Relaxed structures from a DFT study of interstitial H at the Si core of the Frank partial of vacancy type in SiC (P63mc)

They can include metastable forms and reference structures, such as a clean host or a free molecule. Learned potentials proposed many of the starting structures, and made any amorphous part.

The defect in the perfect supercell (C384HSi384, charge +1), relaxed in r2SCAN:
769
Lattice="15.992 -20.1532 0 15.992 20.1532 0 0 0 12.3107" pbc="T T T"
C 17.77 -15.736 -0.001
Si 15.992 -15.11 -0.001
C 10.662 -13.227 0
C 15.992 -13.226 0
C 21.322 -13.228 0
Si 14.214 -12.593 0
Si 19.547 -12.593 0
C 8.885 -10.702 0
C 14.215 -10.701 0
C 19.546 -10.701 0
Si 10.661 -10.077 0
Si 15.992 -10.075 0
Si 21.323 -10.077 0
C 10.662 -8.189 0
C 15.992 -8.188 0
C 21.323 -8.189 0
Si 7.109 -7.561 0
Si 12.439 -7.557 0
Si 17.769 -7.557 0
Si 23.1 -7.558 0
C 7.108 -5.664 -0.001
C 12.438 -5.663 0
C 17.769 -5.663 0
C 23.1 -5.664 0
Si 10.662 -5.04 0
Si 15.992 -5.039 0
Si 21.323 -5.04 0
Si 26.653 -5.042 0
C 5.331 -3.152 -0.001
C 10.661 -3.151 0
C 15.992 -3.151 0
C 21.324 -3.151 0
C 26.656 -3.151 0
Si 8.886 -2.521 0
Si 14.215 -2.52 0
Si 19.546 -2.52 0
Si 24.876 -2.521 0
C 3.53 -0.629 0.006
C 8.882 -0.626 0
C 14.214 -0.625 0
C 19.546 -0.626 0
C 24.879 -0.625 0.001
Si 5.329 -0.001 0.003
Si 10.661 -0.002 0
Si 15.992 -0.002 0
Si 21.322 -0.002 0
Si 26.652 0 -0.001
C 5.325 1.886 0
C 10.659 1.887 0
C 15.991 1.887 0
C 21.323 1.887 0
C 26.654 1.888 0
Si 7.108 2.519 0
Si 12.438 2.518 0
Si 17.768 2.517 0
Si 23.098 2.519 0
C 7.105 4.412 0
C 12.437 4.412 0
C 17.768 4.412 0
C 23.1 4.413 0
C 28.431 4.415 0
Si 5.331 5.039 -0.001
Si 10.661 5.036 0
Si 15.991 5.035 0
Si 21.322 5.036 0
Si 26.651 5.039 0
C 10.661 6.925 0
C 15.992 6.924 0
C 21.323 6.924 0
Si 8.885 7.557 0
Si 14.215 7.554 0
Si 19.546 7.554 0
Si 24.876 7.557 0
C 14.215 9.45 0
C 19.546 9.449 0
C 8.884 9.451 0
Si 10.661 10.074 0
Si 15.992 10.07 0
Si 21.324 10.072 -0.001
C 10.662 11.964 0
C 15.992 11.962 -0.001
C 21.324 11.961 -0.001
Si 12.438 12.592 0
Si 17.77 12.586 -0.001
C 12.44 14.49 0
C 17.771 14.484 -0.001
Si 15.098 -17.63 1.539
C 15.106 -15.742 1.539
Si 13.325 -15.113 1.539
Si 18.658 -15.109 1.539
C 13.328 -13.227 1.539
C 18.657 -13.226 1.539
Si 11.549 -12.595 1.539
Si 16.881 -12.593 1.539
C 11.55 -10.702 1.539
C 16.881 -10.701 1.539
C 22.211 -10.702 1.539
Si 7.996 -10.079 1.539
Si 13.327 -10.076 1.539
Si 18.658 -10.076 1.539
C 7.997 -8.19 1.539
C 13.327 -8.189 1.539
C 18.658 -8.189 1.539
C 23.989 -8.189 1.539
Si 9.774 -7.559 1.539
Si 15.104 -7.557 1.539
Si 20.434 -7.558 1.539
Si 25.765 -7.559 1.539
C 9.773 -5.664 1.539
C 15.104 -5.663 1.539
C 20.435 -5.663 1.539
C 25.766 -5.663 1.539
Si 7.998 -5.042 1.539
Si 13.327 -5.039 1.539
Si 18.657 -5.039 1.539
Si 23.988 -5.04 1.539
C 2.682 -3.168 1.539
C 7.995 -3.152 1.539
C 13.326 -3.151 1.539
C 18.658 -3.151 1.539
C 23.99 -3.151 1.539
C 29.325 -3.146 1.539
Si 6.221 -2.523 1.539
Si 11.55 -2.52 1.539
Si 16.881 -2.52 1.539
Si 22.211 -2.52 1.539
Si 27.542 -2.521 1.539
C 0.848 -0.671 1.539
C 6.213 -0.627 1.539
C 11.548 -0.626 1.539
C 16.88 -0.625 1.539
C 22.212 -0.626 1.539
C 27.549 -0.625 1.539
Si 2.684 0.023 1.538
Si 7.996 -0.002 1.539
Si 13.327 -0.002 1.539
Si 18.657 -0.002 1.539
Si 23.987 -0.001 1.539
Si 29.312 0.012 1.539
C 2.65 1.886 1.539
C 7.993 1.886 1.539
C 13.325 1.887 1.539
C 18.657 1.887 1.539
C 23.989 1.887 1.539
C 29.32 1.891 1.539
Si 4.446 2.521 1.539
Si 9.773 2.518 1.539
Si 15.103 2.517 1.539
Si 20.433 2.518 1.539
Si 25.762 2.52 1.539
C 4.438 4.411 1.539
C 9.771 4.412 1.539
C 15.103 4.412 1.539
C 20.434 4.412 1.539
C 25.765 4.413 1.539
Si 7.996 5.037 1.539
Si 13.326 5.036 1.539
Si 18.657 5.035 1.539
Si 23.986 5.037 1.539
C 7.995 6.925 1.539
C 13.326 6.925 1.539
C 18.657 6.924 1.539
C 23.988 6.925 1.539
Si 6.22 7.558 1.539
Si 11.55 7.555 1.539
Si 16.88 7.554 1.539
Si 22.211 7.555 1.539
C 16.881 9.45 1.539
C 22.212 9.45 1.539
C 11.55 9.451 1.539
Si 7.996 10.075 1.539
Si 13.326 10.072 1.539
Si 18.658 10.07 1.539
C 13.327 11.963 1.539
C 18.659 11.961 1.539
Si 15.104 12.588 1.539
Si 20.438 12.587 1.539
C 15.105 14.487 1.539
C 20.44 14.483 1.539
Si 13.327 15.11 1.539
Si 18.666 15.09 1.539
Si 16.907 17.546 1.539
H 15.735 19.384 1.537
C 15.996 -18.254 3.085
Si 17.775 -17.621 3.087
C 17.77 -15.736 3.078
Si 15.992 -15.11 3.078
C 10.662 -13.227 3.078
C 15.992 -13.226 3.077
C 21.322 -13.228 3.077
Si 14.214 -12.593 3.078
Si 19.547 -12.593 3.078
C 8.885 -10.702 3.078
C 14.215 -10.701 3.078
C 19.546 -10.701 3.078
Si 10.661 -10.077 3.078
Si 15.992 -10.075 3.078
Si 21.323 -10.077 3.078
C 10.662 -8.189 3.078
C 15.992 -8.188 3.078
C 21.323 -8.189 3.078
Si 7.109 -7.561 3.078
Si 12.439 -7.557 3.078
Si 17.769 -7.557 3.078
Si 23.1 -7.558 3.078
C 7.108 -5.664 3.078
C 12.438 -5.663 3.078
C 17.769 -5.663 3.078
C 23.1 -5.664 3.078
Si 5.334 -5.045 3.079
Si 10.662 -5.04 3.078
Si 15.992 -5.039 3.078
Si 21.323 -5.04 3.078
Si 26.653 -5.042 3.077
C 5.331 -3.152 3.078
C 10.661 -3.151 3.077
C 15.992 -3.151 3.078
C 21.324 -3.151 3.077
C 26.656 -3.151 3.077
Si 3.558 -2.53 3.082
Si 8.886 -2.521 3.078
Si 14.215 -2.52 3.078
Si 19.546 -2.52 3.078
Si 24.876 -2.521 3.077
C 3.529 -0.629 3.071
C 8.882 -0.626 3.077
C 14.214 -0.625 3.078
C 19.546 -0.626 3.078
C 24.879 -0.625 3.077
C 30.222 -0.619 3.084
Si 5.329 -0.001 3.075
Si 10.661 -0.002 3.077
Si 15.992 -0.002 3.078
Si 21.322 -0.002 3.077
Si 26.652 0 3.078
C 5.325 1.886 3.077
C 10.659 1.887 3.077
C 15.991 1.887 3.078
C 21.323 1.887 3.078
C 26.654 1.888 3.077
Si 7.108 2.519 3.077
Si 12.438 2.518 3.077
Si 17.768 2.517 3.078
Si 23.098 2.519 3.078
Si 28.426 2.524 3.08
C 7.105 4.412 3.077
C 12.437 4.412 3.078
C 17.768 4.412 3.078
C 23.1 4.413 3.078
C 28.431 4.415 3.078
Si 5.331 5.039 3.078
Si 10.661 5.036 3.078
Si 15.991 5.035 3.078
Si 21.322 5.036 3.078
Si 26.651 5.039 3.078
C 10.661 6.925 3.077
C 15.992 6.924 3.078
C 21.323 6.924 3.078
Si 8.885 7.557 3.077
Si 14.215 7.554 3.078
Si 19.546 7.554 3.078
Si 24.876 7.557 3.078
C 14.215 9.45 3.078
C 19.546 9.449 3.078
C 8.884 9.451 3.077
Si 10.661 10.074 3.078
Si 15.992 10.07 3.078
Si 21.324 10.072 3.078
C 10.662 11.964 3.078
C 15.992 11.962 3.078
C 21.324 11.961 3.078
Si 12.438 12.592 3.077
Si 17.77 12.586 3.079
C 12.44 14.49 3.077
C 17.771 14.484 3.078
Si 15.993 15.096 3.082
C 15.998 16.994 3.081
Si 14.216 17.624 3.084
Si 15.984 -20.106 3.202
Si 15.095 -17.62 4.63
C 15.103 -15.735 4.618
Si 13.323 -15.11 4.617
Si 18.66 -15.11 4.619
C 13.326 -13.225 4.617
C 18.657 -13.226 4.617
Si 11.548 -12.594 4.617
Si 16.881 -12.593 4.617
C 11.55 -10.701 4.616
C 16.881 -10.701 4.616
C 22.211 -10.702 4.616
Si 7.996 -10.079 4.616
Si 13.326 -10.076 4.616
Si 18.658 -10.076 4.616
C 7.997 -8.19 4.617
C 13.327 -8.189 4.616
C 18.658 -8.189 4.616
C 23.989 -8.189 4.616
Si 9.774 -7.559 4.616
Si 15.104 -7.557 4.616
Si 20.435 -7.557 4.616
Si 25.765 -7.559 4.616
C 9.773 -5.664 4.616
C 15.104 -5.663 4.616
C 20.435 -5.663 4.616
C 25.766 -5.663 4.616
Si 7.998 -5.042 4.617
Si 13.327 -5.039 4.616
Si 18.657 -5.039 4.616
Si 23.988 -5.04 4.616
C 2.668 -3.154 4.618
C 7.996 -3.152 4.616
C 13.326 -3.151 4.616
C 18.658 -3.151 4.616
C 23.99 -3.151 4.616
C 29.321 -3.152 4.618
Si 6.222 -2.523 4.617
Si 11.55 -2.52 4.616
Si 16.881 -2.52 4.616
Si 22.211 -2.52 4.616
Si 27.54 -2.522 4.617
C 0.902 -0.631 4.647
C 6.211 -0.627 4.613
C 11.548 -0.626 4.616
C 16.88 -0.625 4.616
C 22.212 -0.626 4.616
C 27.543 -0.626 4.616
Si 2.675 0.004 4.63
Si 7.995 -0.001 4.615
Si 13.327 -0.002 4.616
Si 18.657 -0.002 4.616
Si 23.987 -0.001 4.616
Si 29.309 0.003 4.627
C 2.666 1.888 4.619
C 7.993 1.886 4.616
C 13.325 1.887 4.616
C 18.657 1.887 4.616
C 23.988 1.887 4.616
C 29.318 1.889 4.618
Si 4.446 2.522 4.62
Si 9.773 2.518 4.616
Si 15.103 2.517 4.616
Si 20.433 2.518 4.616
Si 25.762 2.52 4.617
C 4.442 4.414 4.617
C 9.771 4.412 4.616
C 15.103 4.412 4.616
C 20.434 4.412 4.616
C 25.765 4.413 4.616
Si 7.996 5.037 4.616
Si 13.326 5.036 4.616
Si 18.657 5.035 4.616
Si 23.986 5.037 4.616
C 7.995 6.925 4.616
C 13.326 6.925 4.616
C 18.657 6.924 4.616
C 23.988 6.925 4.616
Si 6.22 7.558 4.616
Si 11.55 7.555 4.616
Si 16.88 7.554 4.616
Si 22.211 7.555 4.617
C 16.881 9.45 4.617
C 22.212 9.45 4.617
C 11.55 9.451 4.616
Si 7.996 10.075 4.616
Si 13.326 10.072 4.616
Si 18.658 10.071 4.617
C 13.327 11.963 4.616
C 18.659 11.961 4.617
Si 15.103 12.588 4.617
Si 20.436 12.59 4.617
C 15.104 14.486 4.618
C 20.436 14.487 4.617
Si 13.326 15.108 4.617
Si 18.661 15.105 4.618
Si 16.886 17.62 4.625
Si 15.987 -20.151 6.176
C 15.992 -18.264 6.158
Si 17.77 -17.629 6.159
C 17.768 -15.738 6.156
Si 15.993 -15.109 6.157
C 10.661 -13.227 6.155
C 15.992 -13.225 6.155
C 21.323 -13.227 6.155
Si 14.214 -12.593 6.155
Si 19.547 -12.593 6.156
C 8.885 -10.702 6.155
C 14.215 -10.7 6.155
C 19.546 -10.701 6.155
Si 10.661 -10.077 6.155
Si 15.992 -10.075 6.155
Si 21.323 -10.077 6.155
C 10.662 -8.189 6.155
C 15.992 -8.188 6.155
C 21.323 -8.189 6.155
Si 7.109 -7.56 6.155
Si 12.439 -7.558 6.155
Si 17.769 -7.557 6.155
Si 23.1 -7.558 6.155
C 7.108 -5.665 6.155
C 12.438 -5.663 6.155
C 17.769 -5.663 6.155
C 23.101 -5.663 6.155
Si 5.334 -5.044 6.156
Si 10.662 -5.04 6.155
Si 15.992 -5.039 6.155
Si 21.323 -5.04 6.155
Si 26.653 -5.042 6.155
C 5.332 -3.153 6.156
C 10.661 -3.151 6.155
C 15.992 -3.151 6.155
C 21.324 -3.151 6.155
C 26.655 -3.151 6.155
Si 3.559 -2.524 6.158
Si 8.886 -2.521 6.155
Si 14.215 -2.52 6.155
Si 19.546 -2.52 6.155
Si 24.875 -2.521 6.155
C 3.558 -0.627 6.157
C 8.881 -0.626 6.154
C 14.214 -0.625 6.155
C 19.546 -0.626 6.155
C 24.877 -0.626 6.155
C 30.208 -0.625 6.157
Si 5.336 -0.001 6.157
Si 10.661 -0.002 6.154
Si 15.992 -0.002 6.155
Si 21.322 -0.002 6.155
Si 26.65 -0.001 6.156
C 5.331 1.887 6.156
C 10.66 1.887 6.155
C 15.991 1.887 6.155
C 21.323 1.887 6.155
C 26.653 1.887 6.155
Si 7.11 2.52 6.156
Si 12.438 2.518 6.155
Si 17.768 2.517 6.155
Si 23.098 2.518 6.155
Si 28.425 2.523 6.157
C 7.107 4.413 6.155
C 12.437 4.412 6.155
C 17.768 4.412 6.155
C 23.1 4.412 6.155
C 28.43 4.415 6.155
Si 5.333 5.04 6.156
Si 10.661 5.036 6.155
Si 15.991 5.035 6.155
Si 21.322 5.036 6.155
Si 26.651 5.039 6.155
C 10.661 6.925 6.155
C 15.992 6.924 6.155
C 21.323 6.924 6.155
Si 8.885 7.557 6.155
Si 14.215 7.554 6.155
Si 19.546 7.554 6.155
Si 24.875 7.557 6.155
C 19.546 9.45 6.155
C 8.884 9.451 6.155
C 14.215 9.45 6.155
Si 10.661 10.074 6.155
Si 15.992 10.071 6.155
Si 21.323 10.072 6.155
C 10.662 11.963 6.155
C 15.993 11.962 6.156
C 21.324 11.962 6.155
Si 12.438 12.592 6.155
Si 17.77 12.589 6.156
C 12.439 14.489 6.155
C 17.77 14.487 6.156
Si 15.993 15.106 6.157
C 15.992 16.999 6.157
Si 14.215 17.63 6.158
Si 15.099 -17.627 7.694
C 15.103 -15.737 7.694
Si 13.324 -15.111 7.694
Si 18.659 -15.112 7.694
C 13.326 -13.226 7.694
C 18.657 -13.226 7.694
Si 11.548 -12.594 7.694
Si 16.881 -12.592 7.694
C 11.55 -10.701 7.694
C 16.881 -10.7 7.694
C 22.211 -10.701 7.694
Si 7.996 -10.079 7.694
Si 13.326 -10.076 7.694
Si 18.658 -10.075 7.694
C 7.997 -8.19 7.694
C 13.327 -8.188 7.694
C 18.658 -8.188 7.694
C 23.988 -8.189 7.694
Si 9.774 -7.559 7.694
Si 15.104 -7.557 7.694
Si 20.435 -7.557 7.694
Si 25.765 -7.559 7.694
C 9.774 -5.664 7.694
C 15.104 -5.663 7.694
C 20.435 -5.663 7.694
C 25.766 -5.664 7.694
Si 7.998 -5.042 7.694
Si 13.327 -5.039 7.694
Si 18.657 -5.039 7.694
Si 23.988 -5.04 7.694
C 2.667 -3.153 7.694
C 7.997 -3.152 7.694
C 13.326 -3.151 7.694
C 18.658 -3.151 7.694
C 23.989 -3.151 7.694
C 29.319 -3.152 7.694
Si 6.223 -2.522 7.694
Si 11.55 -2.52 7.694
Si 16.881 -2.52 7.694
Si 22.211 -2.52 7.694
Si 27.54 -2.521 7.694
C 0.893 -0.628 7.694
C 6.221 -0.626 7.694
C 11.547 -0.625 7.694
C 16.88 -0.625 7.694
C 22.212 -0.626 7.694
C 27.541 -0.626 7.694
Si 2.67 0 7.694
Si 7.999 -0.001 7.694
Si 13.326 -0.002 7.694
Si 18.657 -0.002 7.694
Si 23.986 -0.001 7.694
Si 29.312 0.001 7.694
C 2.666 1.887 7.694
C 7.995 1.887 7.694
C 13.325 1.887 7.694
C 18.657 1.887 7.694
C 23.988 1.887 7.694
C 29.318 1.889 7.694
Si 4.445 2.521 7.694
Si 9.774 2.519 7.694
Si 15.103 2.517 7.694
Si 20.433 2.517 7.694
Si 25.762 2.52 7.694
C 4.442 4.414 7.694
C 9.772 4.413 7.694
C 15.103 4.412 7.694
C 20.434 4.412 7.694
C 25.765 4.413 7.694
Si 7.997 5.038 7.694
Si 13.326 5.036 7.694
Si 18.657 5.035 7.694
Si 23.986 5.037 7.694
C 7.996 6.926 7.694
C 13.326 6.925 7.694
C 18.657 6.924 7.694
C 23.988 6.925 7.694
Si 6.22 7.558 7.694
Si 11.55 7.555 7.694
Si 16.88 7.554 7.694
Si 22.211 7.555 7.694
C 16.881 9.449 7.694
C 11.55 9.451 7.694
C 22.212 9.45 7.694
Si 7.996 10.075 7.694
Si 13.326 10.072 7.694
Si 18.658 10.071 7.694
C 13.327 11.963 7.694
C 18.658 11.962 7.694
Si 15.103 12.59 7.694
Si 20.436 12.591 7.694
C 15.104 14.487 7.694
C 20.435 14.488 7.694
Si 13.326 15.109 7.694
Si 18.66 15.108 7.694
Si 16.883 17.627 7.694
Si 15.987 -20.15 9.212
C 15.992 -18.264 9.23
Si 17.77 -17.629 9.229
C 17.768 -15.738 9.232
Si 15.993 -15.109 9.231
C 10.661 -13.227 9.233
C 15.992 -13.225 9.233
C 21.323 -13.227 9.233
Si 14.214 -12.593 9.232
Si 19.547 -12.593 9.232
C 8.885 -10.702 9.233
C 14.215 -10.7 9.233
C 19.546 -10.701 9.233
Si 10.661 -10.077 9.233
Si 15.992 -10.075 9.233
Si 21.323 -10.077 9.233
C 10.662 -8.189 9.233
C 15.992 -8.188 9.233
C 21.323 -8.189 9.233
Si 7.109 -7.56 9.233
Si 12.439 -7.558 9.233
Si 17.769 -7.557 9.233
Si 23.1 -7.558 9.233
C 7.108 -5.665 9.233
C 12.438 -5.663 9.233
C 17.769 -5.663 9.233
C 23.101 -5.663 9.233
Si 5.334 -5.044 9.232
Si 10.662 -5.04 9.233
Si 15.992 -5.039 9.233
Si 21.323 -5.04 9.233
Si 26.653 -5.042 9.233
C 5.332 -3.153 9.232
C 10.661 -3.151 9.233
C 15.992 -3.151 9.233
C 21.324 -3.151 9.233
C 26.655 -3.151 9.233
Si 3.559 -2.524 9.23
Si 8.886 -2.521 9.233
Si 14.215 -2.52 9.233
Si 19.546 -2.52 9.233
Si 24.875 -2.521 9.233
C 3.558 -0.627 9.23
C 8.881 -0.626 9.234
C 14.214 -0.625 9.233
C 19.546 -0.626 9.233
C 24.877 -0.626 9.233
C 30.208 -0.625 9.231
Si 5.336 -0.001 9.231
Si 10.661 -0.002 9.234
Si 15.992 -0.002 9.233
Si 21.322 -0.002 9.233
Si 26.65 -0.001 9.232
C 5.331 1.887 9.232
C 10.66 1.887 9.233
C 15.991 1.887 9.233
C 21.323 1.887 9.233
C 26.653 1.887 9.233
Si 7.11 2.52 9.232
Si 12.438 2.518 9.233
Si 17.768 2.517 9.233
Si 23.098 2.518 9.233
Si 28.425 2.523 9.231
C 7.107 4.413 9.233
C 12.437 4.412 9.233
C 17.768 4.412 9.233
C 23.1 4.412 9.233
C 28.43 4.415 9.233
Si 5.333 5.04 9.232
Si 10.661 5.036 9.233
Si 15.991 5.035 9.233
Si 21.322 5.036 9.233
Si 26.651 5.039 9.233
C 10.661 6.925 9.233
C 15.992 6.924 9.233
C 21.323 6.924 9.233
Si 8.885 7.557 9.233
Si 14.215 7.554 9.233
Si 19.546 7.554 9.233
Si 24.875 7.557 9.233
C 19.546 9.45 9.233
C 8.884 9.451 9.233
C 14.215 9.45 9.233
Si 10.661 10.074 9.233
Si 15.992 10.071 9.233
Si 21.323 10.072 9.233
C 10.662 11.963 9.233
C 15.993 11.962 9.232
C 21.324 11.962 9.233
Si 12.438 12.592 9.233
Si 17.77 12.589 9.232
C 12.439 14.489 9.233
C 17.77 14.487 9.232
Si 15.993 15.106 9.231
C 15.992 16.999 9.231
Si 14.215 17.63 9.23
C 0.902 -0.631 10.741
Si 15.095 -17.619 10.758
C 15.103 -15.735 10.77
Si 13.323 -15.11 10.771
Si 18.66 -15.11 10.769
C 13.326 -13.225 10.771
C 18.657 -13.226 10.771
Si 11.548 -12.594 10.771
Si 16.881 -12.593 10.771
C 11.55 -10.701 10.772
C 16.881 -10.701 10.772
C 22.211 -10.702 10.772
Si 7.996 -10.079 10.772
Si 13.326 -10.076 10.772
Si 18.658 -10.076 10.772
C 7.997 -8.19 10.772
C 13.327 -8.189 10.772
C 18.658 -8.189 10.772
C 23.989 -8.189 10.772
Si 9.774 -7.559 10.772
Si 15.104 -7.557 10.772
Si 20.435 -7.557 10.772
Si 25.765 -7.559 10.772
C 9.773 -5.664 10.772
C 15.104 -5.663 10.772
C 20.435 -5.663 10.772
C 25.766 -5.663 10.772
Si 7.998 -5.042 10.771
Si 13.327 -5.039 10.772
Si 18.657 -5.039 10.772
Si 23.988 -5.04 10.772
C 2.668 -3.154 10.77
C 7.996 -3.152 10.772
C 13.326 -3.151 10.772
C 18.658 -3.151 10.772
C 23.99 -3.151 10.772
C 29.322 -3.152 10.771
Si 6.222 -2.523 10.771
Si 11.55 -2.52 10.772
Si 16.881 -2.52 10.772
Si 22.211 -2.52 10.772
Si 27.54 -2.522 10.771
C 6.211 -0.627 10.775
C 11.548 -0.626 10.772
C 16.88 -0.625 10.772
C 22.212 -0.626 10.772
C 27.543 -0.626 10.772
Si 2.675 0.004 10.758
Si 7.995 -0.001 10.773
Si 13.327 -0.002 10.772
Si 18.657 -0.002 10.772
Si 23.987 -0.001 10.772
Si 29.309 0.003 10.761
C 2.666 1.888 10.769
C 7.993 1.886 10.772
C 13.325 1.887 10.772
C 18.657 1.887 10.772
C 23.988 1.887 10.772
C 29.318 1.889 10.771
Si 4.446 2.522 10.768
Si 9.773 2.518 10.772
Si 15.103 2.517 10.772
Si 20.433 2.518 10.772
Si 25.762 2.52 10.771
C 4.442 4.414 10.771
C 9.771 4.412 10.772
C 15.103 4.412 10.772
C 20.434 4.412 10.772
C 25.765 4.413 10.772
Si 7.996 5.037 10.772
Si 13.326 5.036 10.772
Si 18.657 5.035 10.772
Si 23.986 5.037 10.772
C 7.995 6.925 10.772
C 13.326 6.925 10.772
C 18.657 6.924 10.772
C 23.988 6.925 10.772
Si 6.22 7.558 10.772
Si 11.55 7.555 10.772
Si 16.88 7.554 10.772
Si 22.211 7.555 10.772
C 16.881 9.45 10.772
C 22.212 9.45 10.771
C 11.55 9.451 10.772
Si 7.996 10.075 10.772
Si 13.326 10.072 10.772
Si 18.658 10.071 10.771
C 13.327 11.963 10.772
C 18.659 11.961 10.771
Si 15.103 12.588 10.771
Si 20.436 12.59 10.771
C 15.104 14.486 10.77
C 20.436 14.487 10.771
Si 13.326 15.108 10.771
Si 18.661 15.105 10.77
Si 16.886 17.62 10.763
Si 15.983 -20.105 12.186
C 15.996 -18.254 12.303
Si 17.775 -17.621 12.301
Si 5.334 -5.045 12.309
Si 3.558 -2.53 12.306
C 30.222 -0.619 12.304
Si 28.426 2.524 12.308
Si 15.993 15.096 12.306
C 15.998 16.995 12.307
Si 14.216 17.624 12.305
